Relaxed structures from a DFT study of the reaction Al(CH3)3* → Al(CH3)2* + CH3* on Al-terminated RuAl(100) precovered with 2.8 CH3 per nm²

They can include metastable forms and reference structures, such as a clean host or a free molecule. Learned potentials proposed many of the starting structures, and made any amorphous part.

A slab (Al48C3H9Ru36), relaxed in rev-vdW-DF2 with the first 48 atoms held:
96
Lattice="10.7907 0 0 -4.1503 9.9606 0 0 0 27.5" pbc="T T F"
Al 0 0 6
Al 4.15 0.83 6
Al 8.3 1.66 6
Al 1.66 2.49 6
Al 5.81 3.32 6
Al -0.83 4.15 6
Al 3.32 4.98 6
Al 7.471 5.81 6
Al 0.83 6.64 6
Al 4.98 7.471 6
Al -1.66 8.3 6
Al 2.49 9.131 6
Ru 2.075 0.415 7.496
Ru 6.225 1.245 7.496
Ru -0.415 2.075 7.496
Ru 3.735 2.905 7.496
Ru 7.886 3.735 7.496
Ru 1.245 4.565 7.496
Ru 5.395 5.395 7.496
Ru -1.245 6.225 7.496
Ru 2.905 7.056 7.496
Ru 7.055 7.886 7.496
Ru 0.415 8.716 7.496
Ru 4.565 9.546 7.496
Al 0 0 8.993
Al 4.15 0.83 8.993
Al 8.3 1.66 8.993
Al 1.66 2.49 8.993
Al 5.81 3.32 8.993
Al -0.83 4.15 8.993
Al 3.32 4.98 8.993
Al 7.471 5.81 8.993
Al 0.83 6.64 8.993
Al 4.98 7.471 8.993
Al -1.66 8.3 8.993
Al 2.49 9.131 8.993
Ru 2.075 0.415 10.489
Ru 6.225 1.245 10.489
Ru -0.415 2.075 10.489
Ru 3.735 2.905 10.489
Ru 7.886 3.735 10.489
Ru 1.245 4.565 10.489
Ru 5.395 5.395 10.489
Ru -1.245 6.225 10.489
Ru 2.905 7.056 10.489
Ru 7.055 7.886 10.489
Ru 0.415 8.716 10.489
Ru 4.565 9.546 10.489
Al 0.011 0.005 11.991
Al 4.142 0.836 11.997
Al 8.288 1.659 11.973
Al 1.658 2.491 11.978
Al 5.81 3.315 11.973
Al -0.819 4.143 11.973
Al 3.321 4.968 11.991
Al 7.46 5.817 11.972
Al 0.826 6.653 11.973
Al 4.979 7.471 11.97
Al -1.655 8.303 11.973
Al 2.5 9.124 11.978
Ru 2.079 0.415 13.534
Ru 6.193 1.228 13.537
Ru -0.423 2.047 13.53
Ru 3.736 2.901 13.534
Ru 7.892 3.746 13.518
Ru 1.268 4.584 13.529
Ru 5.369 5.389 13.521
Ru -1.252 6.215 13.518
Ru 2.91 7.022 13.523
Ru 7.051 7.913 13.521
Ru 0.419 8.752 13.537
Ru 4.598 9.553 13.524
Al 8.274 1.656 14.78
Al 1.659 2.491 14.764
Al 5.809 3.316 14.775
Al -0.8 4.13 14.783
Al 7.438 5.832 14.779
Al 0.824 6.667 14.781
Al 4.981 7.47 14.78
Al -1.657 8.304 14.775
Al 2.524 9.108 14.778
Al 0.031 0.008 15.099
Al 4.121 0.849 15.114
Al 3.325 4.949 15.098
C 0.021 0.016 17.105
C 4.143 0.833 17.117
C 3.315 4.954 17.104
H 9.786 0.064 17.51
H 3.255 0.332 17.538
H 5.028 0.305 17.513
H 0.571 0.879 17.519
H 4.162 1.853 17.54
H 2.669 4.161 17.519
H 4.323 4.796 17.527
H 2.946 5.912 17.51
H -3.661 9.07 17.527
